Relaxed structures: Pm-3m ScAl3(110) on Pm-3n W(110)

3 cells of ScAl3(110) on 2 of W(110), with [1-11] along [1-10]; the film is strained by +0.8% and +0.8% in the plane and −0.1% along its normal. The learned potential PET-MAD placed the film on the substrate, for up to three pairs of terminations. DFT then relaxed up to 6 Å on each side of the interface, with the rest of the substrate held and the rest of the film rigid, and the same atoms of each slab alone.

The interface (36 Al, 12 Sc and 64 W atoms), relaxed in r2SCAN+rVV10:
112
Lattice="0 7.1235 0 -10.0741 0 0 0 0 38.4" pbc="T T F"
W -8.806 1.779 6.924
W -6.287 1.777 6.923
W -3.769 1.779 6.924
W -1.25 1.777 6.923
W -7.557 4.515 7.611
W -2.52 4.515 7.611
W -10.07 6.162 7.612
W -5.033 6.162 7.612
W -5.037 3.604 8.396
W 0 3.604 8.396
W -7.551 7.077 8.395
W -2.514 7.077 8.395
W -5.037 0.848 9.382
W 0 0.848 9.382
W -7.555 2.713 9.383
W -2.518 2.713 9.383
W -8.815 5.341 10.254
W -6.296 5.343 10.256
W -3.778 5.341 10.254
W -1.259 5.343 10.256
W -7.556 0.884 11.133
W -2.519 0.884 11.133
W -5.038 2.677 11.133
W -0.001 2.677 11.133
W -5.037 0 12.03
W 0 0 12.03
W -7.556 3.562 12.03
W -2.519 3.562 12.03
W -5.037 4.452 12.921
W 0 4.452 12.921
W -7.556 6.233 12.921
W -2.519 6.233 12.921
W -8.815 1.781 13.811
W -6.296 1.781 13.811
W -3.778 1.781 13.811
W -1.259 1.781 13.811
W -7.556 4.452 14.702
W -2.519 4.452 14.702
W -5.037 6.233 14.702
W 0 6.233 14.702
W -2.515 0.003 15.612
W -5.024 3.563 15.589
W -0.004 3.558 15.612
W -7.569 7.122 15.589
W -5.042 0.89 16.474
W -0.015 0.878 16.525
W -7.553 2.672 16.474
W -2.505 2.683 16.525
W -6.297 5.343 17.346
W -8.823 5.329 17.38
W -3.772 5.354 17.38
W -1.26 5.343 17.474
W -7.582 0.887 18.245
W -5.014 2.675 18.245
W -2.536 0.895 18.314
W -10.06 2.666 18.314
W -5.106 0.02 19.091
W -7.491 3.542 19.091
W -0.076 0.023 19.219
W -2.445 3.537 19.216
W -5.012 4.517 19.973
W -7.586 6.167 19.971
W -9.937 4.462 20.168
W -2.664 6.224 20.168
Al -8.68 1.744 20.791
Al -3.921 1.82 20.791
Al -7.222 4.068 21.612
Al -5.381 6.618 21.611
Al -2.095 4.211 21.691
Al -0.438 6.473 21.693
Sc -1.265 1.78 22.675
Al -6.303 1.781 22.825
Al -9.671 4.126 22.9
Sc -4.627 4.136 22.925
Sc -7.98 6.55 22.923
Al -2.933 6.558 22.9
Al -8.815 1.808 24.271
Al -3.791 1.753 24.27
Al -7.152 4.146 24.35
Al -2.11 4.104 24.365
Al -5.455 6.54 24.35
Al -0.422 6.581 24.365
Al -1.266 1.781 25.725
Sc -6.303 1.781 25.766
Al -4.612 4.14 25.758
Sc -9.657 4.153 25.765
Al -7.995 6.545 25.757
Sc -2.949 6.532 25.765
Al -8.818 1.786 27.221
Al -3.788 1.776 27.22
Al -7.146 4.15 27.22
Al -2.102 4.161 27.221
Al -5.46 6.535 27.221
Al -0.43 6.525 27.22
Sc -1.268 1.78 28.597
Sc -4.626 4.154 28.597
Sc -7.984 6.529 28.597
Al -6.306 1.782 28.664
Al -9.664 4.156 28.664
Al -2.948 6.531 28.664
Al -8.832 1.77 30.156
Al -3.776 1.796 30.153
Al -2.116 4.145 30.156
Al -7.134 4.17 30.153
Al -5.474 6.519 30.156
Al -0.418 6.545 30.153
Sc -6.306 1.784 31.544
Al -1.266 1.787 31.519
Sc -9.664 4.158 31.544
Al -4.624 4.162 31.519
Al -7.982 6.536 31.519
Sc -2.947 6.533 31.544

The strained slab of Pm-3m ScAl3(110) alone (36 Al and 12 Sc atoms), relaxed in r2SCAN+rVV10:
48
Lattice="0 7.1235 0 -10.0741 0 0 0 0 23.04" pbc="T T F"
Al -3.818 1.733 6.492
Al -8.803 1.821 6.491
Al -7.176 4.108 6.492
Al -2.087 4.195 6.491
Al -0.46 6.483 6.492
Al -5.445 6.569 6.491
Al -6.31 1.777 7.677
Al -9.668 4.152 7.677
Al -2.952 6.526 7.677
Sc -1.273 1.778 7.9
Sc -4.631 4.152 7.9
Sc -7.989 6.527 7.9
Al -8.816 1.797 9.294
Al -3.802 1.76 9.294
Al -7.16 4.134 9.294
Al -2.1 4.171 9.294
Al -5.458 6.546 9.294
Al -0.444 6.508 9.294
Sc -6.309 1.779 10.734
Al -1.272 1.779 10.729
Sc -9.667 4.153 10.734
Al -4.63 4.153 10.729
Al -7.988 6.528 10.729
Sc -2.95 6.528 10.734
Al -8.822 1.785 12.211
Al -3.792 1.774 12.21
Al -7.15 4.149 12.21
Al -2.106 4.159 12.211
Al -5.464 6.534 12.211
Al -0.434 6.523 12.21
Sc -1.273 1.778 13.587
Sc -4.631 4.153 13.587
Sc -7.989 6.527 13.587
Al -6.31 1.78 13.654
Al -9.668 4.155 13.654
Al -2.952 6.529 13.654
Al -8.836 1.769 15.146
Al -3.78 1.794 15.143
Al -2.12 4.143 15.146
Al -7.138 4.169 15.143
Al -5.478 6.518 15.146
Al -0.422 6.543 15.143
Sc -6.31 1.782 16.534
Al -1.271 1.785 16.509
Sc -9.668 4.157 16.534
Al -4.629 4.16 16.509
Al -7.987 6.535 16.509
Sc -2.952 6.531 16.534

The interface (36 Al, 12 Sc and 64 W atoms), relaxed in r2SCAN+rVV10:
112
Lattice="0 7.1235 0 -10.0741 0 0 0 0 38.4" pbc="T T F"
W -8.806 1.779 6.856
W -6.287 1.777 6.855
W -3.769 1.779 6.856
W -1.25 1.777 6.855
W -7.557 4.515 7.543
W -2.52 4.515 7.543
W -10.07 6.162 7.544
W -5.033 6.162 7.544
W -5.037 3.604 8.328
W 0 3.604 8.328
W -7.551 7.077 8.327
W -2.514 7.077 8.327
W -5.037 0.848 9.314
W 0 0.848 9.314
W -7.555 2.713 9.315
W -2.518 2.713 9.315
W -8.815 5.341 10.186
W -6.296 5.343 10.188
W -3.778 5.341 10.186
W -1.259 5.343 10.188
W -7.556 0.884 11.065
W -2.519 0.884 11.065
W -5.038 2.677 11.065
W -0.001 2.677 11.065
W -5.037 0 11.963
W 0 0 11.963
W -7.556 3.562 11.963
W -2.519 3.562 11.963
W -5.037 4.452 12.853
W 0 4.452 12.853
W -7.556 6.233 12.853
W -2.519 6.233 12.853
W -8.815 1.781 13.743
W -6.296 1.781 13.743
W -3.778 1.781 13.743
W -1.259 1.781 13.743
W -7.556 4.452 14.634
W -2.519 4.452 14.634
W -5.037 6.233 14.634
W 0 6.233 14.634
W -7.562 0.006 15.53
W -2.527 0.001 15.53
W -10.068 3.556 15.53
W -5.029 3.561 15.53
W -5.049 0.889 16.423
W -0.02 0.879 16.439
W -7.536 2.683 16.439
W -2.507 2.672 16.423
W -8.815 5.342 17.308
W -3.778 5.342 17.31
W -1.269 5.326 17.325
W -6.287 5.36 17.325
W -7.589 0.871 18.206
W -2.568 0.892 18.21
W -10.041 2.691 18.206
W -4.989 2.67 18.21
W -5.13 0.043 19.129
W -0.101 0.036 19.101
W -7.456 3.526 19.101
W -2.427 3.519 19.13
W -4.919 4.523 19.944
W -2.637 6.163 19.943
W -10.01 4.57 19.958
W -7.621 6.116 19.958
Al -8.815 1.781 20.721
Sc -3.78 1.782 21.164
Al -2.128 4.179 21.663
Al -5.431 6.508 21.663
Sc -7.224 4.056 21.787
Sc -0.335 6.632 21.787
Al -9.774 4.108 22.941
Al -4.6 4.137 22.887
Al -2.959 6.55 22.886
Al -7.859 6.579 22.941
Al -6.242 1.723 23.048
Al -1.318 1.841 23.047
Sc -8.817 1.782 24.418
Al -3.78 1.782 24.399
Al -7.161 4.158 24.534
Sc -2.125 4.19 24.533
Sc -5.434 6.498 24.532
Al -0.398 6.529 24.533
Al -6.286 1.774 25.913
Al -1.273 1.79 25.913
Al -9.658 4.145 25.928
Al -4.634 4.121 25.907
Al -7.975 6.543 25.928
Al -2.925 6.567 25.906
Al -8.816 1.783 27.38
Sc -3.78 1.782 27.395
Sc -7.138 4.157 27.395
Al -2.1 4.157 27.38
Al -5.458 6.532 27.38
Sc -0.422 6.531 27.395
Al -6.292 1.789 28.839
Al -1.267 1.772 28.84
Al -4.625 4.147 28.84
Al -9.65 4.164 28.839
Al -7.983 6.521 28.84
Al -2.934 6.538 28.839
Sc -8.821 1.78 30.231
Sc -2.105 4.154 30.231
Sc -5.463 6.529 30.231
Al -3.781 1.779 30.459
Al -7.139 4.154 30.459
Al -0.423 6.528 30.459
Al -1.306 1.725 31.63
Al -6.268 1.832 31.639
Al -4.664 4.1 31.63
Al -9.626 4.206 31.639
Al -8.022 6.474 31.63
Al -2.909 6.581 31.639

The strained slab of Pm-3m ScAl3(110) alone (36 Al and 12 Sc atoms), relaxed in r2SCAN+rVV10:
48
Lattice="0 7.1235 0 -10.0741 0 0 0 0 23.04" pbc="T T F"
Al -8.818 1.786 6.518
Sc -3.781 1.785 6.5
Sc -7.139 4.16 6.5
Al -2.102 4.16 6.518
Al -5.46 6.535 6.518
Sc -0.423 6.534 6.5
Al -6.311 1.785 7.888
Al -1.252 1.784 7.887
Al -9.669 4.16 7.888
Al -4.61 4.159 7.887
Al -7.968 6.533 7.887
Al -2.953 6.534 7.888
Sc -8.819 1.784 9.436
Al -3.781 1.784 9.377
Al -7.139 4.159 9.377
Sc -2.102 4.158 9.436
Sc -5.46 6.533 9.436
Al -0.423 6.533 9.377
Al -6.282 1.802 10.799
Al -1.28 1.765 10.799
Al -4.638 4.139 10.799
Al -9.64 4.176 10.799
Al -7.996 6.514 10.799
Al -2.924 6.551 10.799
Al -8.817 1.784 12.277
Sc -3.781 1.783 12.292
Sc -7.139 4.158 12.292
Al -2.101 4.158 12.277
Al -5.459 6.533 12.277
Sc -0.423 6.532 12.292
Al -6.293 1.79 13.736
Al -1.268 1.774 13.736
Al -4.626 4.148 13.736
Al -9.651 4.165 13.736
Al -7.984 6.522 13.736
Al -2.935 6.54 13.736
Sc -8.822 1.781 15.128
Sc -2.106 4.155 15.128
Sc -5.464 6.53 15.128
Al -3.782 1.78 15.355
Al -7.14 4.155 15.355
Al -0.424 6.529 15.355
Al -1.307 1.726 16.527
Al -6.269 1.833 16.535
Al -4.665 4.101 16.527
Al -9.627 4.207 16.535
Al -8.023 6.475 16.527
Al -2.911 6.582 16.535

The interface (36 Al, 12 Sc and 64 W atoms), relaxed in r2SCAN+rVV10:
112
Lattice="0 7.1235 0 -10.0741 0 0 0 0 38.4" pbc="T T F"
W -10.065 6.944 6.686
W -5.028 6.944 6.686
W -7.542 6.503 7.365
W -2.505 6.503 7.365
W -10.064 4.253 7.549
W -5.027 4.253 7.549
W -8.809 1.752 8.384
W -6.291 1.754 8.384
W -3.772 1.752 8.384
W -1.254 1.754 8.384
W -7.553 4.447 8.966
W -2.516 4.447 8.966
W -10.069 6.198 9.09
W -5.032 6.198 9.09
W -7.553 7.099 10.035
W -2.516 7.099 10.035
W -10.072 3.551 10.063
W -5.035 3.551 10.063
W -5.039 0.864 10.927
W -0.002 0.864 10.927
W -7.557 2.703 10.907
W -2.52 2.703 10.907
W -8.813 5.332 11.774
W -6.297 5.334 11.777
W -3.776 5.332 11.774
W -1.26 5.334 11.777
W -7.556 0.89 12.681
W -2.519 0.89 12.681
W -5.037 2.671 12.681
W 0 2.671 12.681
W -5.037 0 13.571
W 0 0 13.571
W -7.556 3.562 13.571
W -2.519 3.562 13.571
W -5.037 4.452 14.461
W 0 4.452 14.461
W -7.556 6.233 14.461
W -2.519 6.233 14.461
W -8.81 1.777 15.36
W -6.298 1.769 15.373
W -3.779 1.776 15.363
W -1.255 1.778 15.353
W 0.001 6.231 16.244
W -7.543 4.468 16.25
W -2.522 4.466 16.257
W -5.037 6.197 16.252
W -10.055 3.599 17.109
W -2.524 7.121 17.116
W -5.029 3.54 17.174
W -7.557 7.105 17.163
W -10.07 0.872 18.017
W -2.498 2.677 18.012
W -5.055 0.854 18.058
W -7.546 2.678 18.053
W -3.758 5.314 18.949
W -1.23 5.413 18.947
W -6.298 5.259 18.975
W -8.792 5.397 18.979
W -10.013 2.834 19.608
W -2.683 0.81 19.727
W -7.518 0.899 19.797
W -5.011 2.624 19.813
W -2.281 3.397 20.638
Al -5.071 7.081 20.668
W -7.588 3.314 20.86
Sc -0.189 0.599 21.086
Al -10.024 4.647 21.472
Al -2.454 5.995 21.491
Sc -4.722 4.331 21.772
Sc -7.572 6.099 21.785
Al -3.327 1.531 22.361
Al -8.312 1.584 22.994
Al -1.951 3.874 23.214
Al -5.13 6.501 23.341
Al -6.829 4.024 23.413
Al -10.065 6.411 23.432
Al -0.882 1.628 24.458
Sc -9.325 3.993 24.618
Sc -2.6 6.437 24.63
Sc -5.88 1.701 24.669
Al -4.325 4.109 24.657
Al -7.58 6.438 24.668
Al -8.484 1.637 26.023
Al -3.37 1.699 26.043
Al -6.799 4.03 26.128
Al -1.769 4.029 26.054
Al -5.088 6.45 26.105
Al -0.065 6.409 26.107
Al -5.934 1.675 27.533
Sc -0.898 1.674 27.549
Al -9.292 4.049 27.533
Sc -4.256 4.048 27.549
Sc -7.614 6.423 27.549
Al -2.576 6.424 27.533
Al -8.459 1.664 28.993
Al -3.41 1.681 28.993
Al -1.743 4.039 28.993
Al -6.768 4.056 28.993
Al -5.101 6.413 28.993
Al -0.052 6.43 28.993
Sc -5.939 1.672 30.384
Sc -9.298 4.046 30.384
Sc -2.582 6.421 30.384
Al -0.9 1.671 30.612
Al -4.258 4.046 30.612
Al -7.616 6.42 30.612
Al -8.498 1.617 31.784
Al -3.386 1.724 31.792
Al -1.782 3.991 31.784
Al -6.744 4.098 31.792
Al -5.14 6.366 31.784
Al -0.028 6.473 31.792
